Relaxed crystal structures

Tl4ZrS4 (P-421c), relaxed in r2SCAN:
{"group": "P-42_1c", "cell": {"a": 8.448, "c": 8.034}, "sites": [["Zr", "2a", 0, 0, 0], ["S", "8e", 0.0797, 0.2285, 0.1597], ["Tl", "8e", 0.3903, 0.2144, 0.9587]]}

Tl4ZrO4 (P-1), relaxed in r2SCAN:
{"group": "P-1", "cell": {"a": 7.227, "b": 6.861, "c": 9.931, "alpha": 72.78, "beta": 63.53, "gamma": 65.19}, "sites": [["Tl", "2i", 0.23, 0.4034, 0.3308], ["Tl", "2i", 0.2442, 0.5693, 0.9405], ["Tl", "2i", 0.2542, 0.9509, 0.1148], ["Tl", "2i", 0.2335, 0.769, 0.531], ["Zr", "2i", 0.3045, 0.1194, 0.7274], ["O", "2i", 0.1485, 0.9232, 0.7529], ["O", "2i", 0.1395, 0.2996, 0.8952], ["O", "2i", 0.3798, 0.2917, 0.5251], ["O", "2i", 0.5968, 0.9487, 0.7372]]}

Be4ZrN4 (P2/c), relaxed in r2SCAN:
{"group": "P2/c", "cell": {"a": 5.307, "b": 5.808, "c": 5.049, "beta": 90.03}, "sites": [["Zr", "2e", 0, 0.1761, 0.25], ["N", "4g", 0.2779, 0.1182, 0.5771], ["N", "4g", 0.2984, 0.6312, 0.5884], ["Be", "4g", 0.6314, 0.1281, 0.5907], ["Be", "4g", 0.6283, 0.6158, 0.5748]]}

Be4ZrN4 (P4/nbm), relaxed in r2SCAN:
{"group": "P4/nbm", "origin": 2, "cell": {"a": 5.432, "c": 5.019}, "sites": [["Zr", "2a", 0.25, 0.25, 0], ["N", "8m", 0.9161, 0.0839, 0.2599], ["Be", "8m", 0.8836, 0.1164, 0.6642]]}

Be4ZrN4 (I422), relaxed in r2SCAN:
{"group": "I422", "cell": {"a": 5.487, "c": 5.374}, "sites": [["Zr", "2a", 0, 0, 0], ["N", "8j", 0.1693, 0.6693, 0.25], ["Be", "8j", 0.3746, 0.8746, 0.25]]}

Be4ZrN4 (C2/c), relaxed in r2SCAN:
{"group": "C2/c", "cell": {"a": 10.539, "b": 5.808, "c": 5.11, "beta": 89.3}, "sites": [["Zr", "4e", 0, 0.1697, 0.25], ["N", "8f", 0.1371, 0.1192, 0.5714], ["N", "8f", 0.1513, 0.6296, 0.6055], ["Be", "8f", 0.1849, 0.8621, 0.3964], ["Be", "8f", 0.1841, 0.39, 0.4406]]}

Be4ZrN4 (C2/c), relaxed in r2SCAN:
{"group": "C2/c", "cell": {"a": 21.114, "b": 5.753, "c": 5.141, "beta": 89.47}, "sites": [["Zr", "8f", 0.124, 0.186, 0.2576], ["N", "8f", 0.0547, 0.8872, 0.09], ["N", "8f", 0.0677, 0.6194, 0.5023], ["N", "8f", 0.1938, 0.1173, 0.9345], ["N", "8f", 0.2012, 0.6295, 0.8968], ["Be", "8f", 0.0306, 0.1273, 0.9229], ["Be", "8f", 0.0626, 0.3952, 0.6856], ["Be", "8f", 0.2166, 0.8642, 0.1056], ["Be", "8f", 0.2185, 0.3891, 0.0607]]}

Be4ZrN4 (Pnma), relaxed in r2SCAN:
{"group": "Pnma", "cell": {"a": 5.087, "b": 10.641, "c": 5.764}, "sites": [["Zr", "4c", 0.2376, 0.25, 0.4096], ["N", "8d", 0.5683, 0.3881, 0.3666], ["N", "8d", 0.6037, 0.4012, 0.8807], ["Be", "8d", 0.3952, 0.4368, 0.1114], ["Be", "8d", 0.4384, 0.432, 0.6395]]}

Mg4ZrN4 (P2/c), relaxed in r2SCAN:
{"group": "P2/c", "cell": {"a": 5.66, "b": 7.097, "c": 5.861, "beta": 95.21}, "sites": [["Zr", "2e", 0, 0.0987, 0.25], ["N", "4g", 0.251, 0.1016, 0.5812], ["N", "4g", 0.1917, 0.6587, 0.6133], ["Mg", "4g", 0.6236, 0.1571, 0.5612], ["Mg", "4g", 0.8023, 0.5944, 0.5395]]}

Mg4ThN4 (P2/c), relaxed in r2SCAN:
{"group": "P2/c", "cell": {"a": 6.095, "b": 7.005, "c": 6.12, "beta": 88.96}, "sites": [["Th", "2e", 0, 0.1545, 0.25], ["N", "4g", 0.2596, 0.1129, 0.5728], ["N", "4g", 0.2831, 0.6438, 0.6062], ["Mg", "4g", 0.6381, 0.1343, 0.5917], ["Mg", "4g", 0.6606, 0.6053, 0.5646]]}

Be4ZrN4 (C2/c), relaxed in r2SCAN:
{"group": "C2/c", "cell": {"a": 10.643, "b": 5.705, "c": 5.128, "beta": 94.91}, "sites": [["Zr", "4e", 0, 0.315, 0.25], ["N", "8f", 0.142, 0.1162, 1.0235], ["N", "8f", 0.1207, 0.3933, 0.6066], ["Be", "8f", 0.1913, 0.5956, 0.4329], ["Be", "8f", 0.1324, 0.882, 0.1996]]}

Be4ZrN4 (P2/c), relaxed in r2SCAN:
{"group": "P2/c", "cell": {"a": 5.219, "b": 5.706, "c": 5.212, "beta": 86.84}, "sites": [["Zr", "2f", 0.5, 0.1967, 0.25], ["N", "4g", 0.2211, 0.8928, 0.0821], ["N", "4g", 0.2737, 0.6202, 0.4829], ["Be", "4g", 0.1242, 0.1271, 0.9159], ["Be", "4g", 0.2624, 0.3902, 0.6677]]}

Be4ZrN4 (Cmcm), relaxed in r2SCAN:
{"group": "Cmcm", "cell": {"a": 7.852, "b": 5.942, "c": 6.378}, "sites": [["Be", "8e", 0.1401, 0, 0], ["Be", "8g", 0.1439, 0.2342, 0.25], ["Zr", "4c", 0, 0.6223, 0.25], ["N", "8f", 0, 0.2262, 0.044], ["N", "8g", 0.2426, 0.9783, 0.25]]}
